Relaxed point defects in MgO6Ti8 (P2/m)

Each is one defect in a periodic cell, named by the atoms that it adds and removes. Nearby atoms may have rearranged, and its site needn't be the most stable one. Unless it was free, the lattice is the bulk crystal's, which may come from another functional.

One interstitial He atom (HeMg6O36Ti48), relaxed in r2SCAN with the lattice free:
91
Lattice="-10.222 0 0.0139 5.111 -8.8682 -0.0069 -6.9478 0 12.0958" pbc="T T T"
Mg -5.111 -5.915 0.007
Mg 0 -5.915 0
Mg 0.016 -2.962 0.003
He -2.555 -1.482 0.003
Mg -10.206 0 0.017
O -5.934 -7.397 1.281
O -0.827 -7.39 1.274
O -5.938 -4.439 1.281
O -0.823 -4.433 1.274
O -5.934 -1.481 1.28
O -0.784 -1.48 1.307
O -3.58 -5.916 1.449
O 1.53 -5.914 1.442
O 1.522 -8.861 1.458
O -8.681 -2.962 1.459
O -3.589 -2.969 1.465
O -8.681 0 1.459
Ti -6.931 -5.916 2.422
Ti -1.82 -5.914 2.415
Ti -6.927 -2.96 2.426
Ti -1.814 -2.96 2.431
Ti -6.927 -0.002 2.426
Ti -1.814 -0.002 2.431
Ti 0.792 -7.389 2.545
Ti 0.795 -4.436 2.544
Ti -4.316 -7.394 2.551
Ti -4.319 -4.441 2.553
Ti -9.417 -1.481 2.565
Ti -4.316 -1.481 2.552
Ti -7.727 -7.391 4.734
Ti -2.614 -7.393 4.725
Ti -7.725 -4.437 4.732
Ti -2.616 -4.438 4.727
Ti -7.722 -1.481 4.736
Ti -2.616 -1.481 4.73
Ti -5.185 -5.916 4.774
Ti -0.074 -5.914 4.767
Ti -10.293 -2.958 4.782
Ti -5.184 -2.96 4.776
Ti -10.293 -0.003 4.782
Ti -5.184 -0.002 4.776
O -0.918 -7.392 6.044
O -3.474 -5.915 6.048
O -0.918 -4.436 6.044
O -3.475 -2.96 6.048
O -3.475 -0.001 6.048
O -6.029 -7.393 6.051
O -8.585 -5.915 6.055
O -6.029 -4.438 6.051
O -8.584 -2.96 6.054
O -11.14 -1.481 6.058
O -6.029 -1.481 6.051
O -8.584 -0.001 6.054
Ti -6.874 -5.916 7.328
Ti -1.763 -5.914 7.322
Ti -11.988 -2.958 7.334
Ti -6.875 -2.96 7.327
Ti -11.988 -0.003 7.334
Ti -6.875 -0.002 7.327
Ti -9.444 -7.393 7.378
Ti -4.332 -7.391 7.369
Ti -9.443 -4.438 7.376
Ti -4.333 -4.437 7.371
Ti -9.442 -1.481 7.373
Ti -4.337 -1.481 7.366
Ti -2.629 -7.389 9.543
Ti -7.743 -7.394 9.552
Ti -12.854 -4.436 9.559
Ti -7.739 -4.441 9.55
Ti -12.864 -1.481 9.551
Ti -7.743 -1.481 9.551
Ti -10.239 -5.914 9.688
Ti -5.128 -5.916 9.681
Ti -10.245 -2.96 9.671
Ti -5.131 -2.96 9.677
Ti -15.354 -0.002 9.69
Ti -10.245 -0.002 9.672
O -3.359 -8.861 10.631
O -3.367 -5.914 10.647
O -8.469 -2.969 10.637
O -8.478 -5.916 10.653
O -13.599 -2.962 10.658
O -13.599 0 10.658
O -11.232 -7.39 10.829
O -6.125 -7.397 10.821
O -11.236 -4.433 10.828
O -6.121 -4.439 10.822
O -11.275 -1.48 10.796
O -6.125 -1.481 10.823
Mg -12.075 -2.962 12.099
Mg -12.075 0 12.099
